ZnScAlTe4 (I-4)

This crystal was derived from ZnInAlTe4 (I-4; itself a constructed crystal) by replacing In by Sc.

Structure relaxed by r2SCAN in the program VASP. Also run on that structure: the hybrid HSE06 (VASP). Relaxed separately: PBEsol (GPAW) and the machine-learned potential PET-OMAD-S.

Computing times, on virtual CPUs of a shared AMD EPYC server
Method | k-points | One run
r2SCAN (VASP) | 8×8×8 | not given
r2SCAN (GPAW) | 8×8×8 | 34 min on 8 CPUs
PBEsol (GPAW) | 8×8×8 | 7.7 min on 6 CPUs
HSE06 (VASP) | 4×4×4 | not given
PET-OMAD-S | n/a | under 1 s on 1 CPU
One run is the wall time to compute the 7-atom cell from scratch, at fixed geometry with those k-points, plus any analysis of its bands, orbitals and charges, which differs between methods.

Spin-orbit coupling is left out of the properties listed below, though the crystal holds Te.

The crystal is tetragonal (I-4). Its primitive cell in extended XYZ format, in Å:
7
Lattice="-3.1548 3.1548 5.9213 3.1548 -3.1548 5.9213 3.1548 3.1548 -5.9213" pbc="T T T"
Al 3.155 0 2.961
Zn 0 0 0
Sc 0 0 5.921
Te -1.632 1.646 4.339
Te 1.646 1.632 7.503
Te 4.786 1.508 -1.582
Te 1.508 1.523 1.582

Sc has 4 Te at 2.81 Å; Al has 4 Te at 2.63 Å; Zn has 4 Te at 2.66 Å.

Band gap (eV): r2SCAN gives 1.72, HSE06 gives 2.30, PBEsol gives 1.39
Formation energy (eV/atom): r2SCAN gives −0.759, PBEsol gives −0.544, PET-OMAD-S gives −0.544
Volume per atom (Å³): r2SCAN gives 33.68, PBEsol gives 32.02, PET-OMAD-S gives 31.98
Bulk modulus (GPa): PET-OMAD-S gives 25

In r2SCAN the gap is indirect; the valence edge is mainly Te p; the conduction edge is mainly Sc d.

At 0 K, PET-OMAD-S finds a vibration that is very soft or unstable.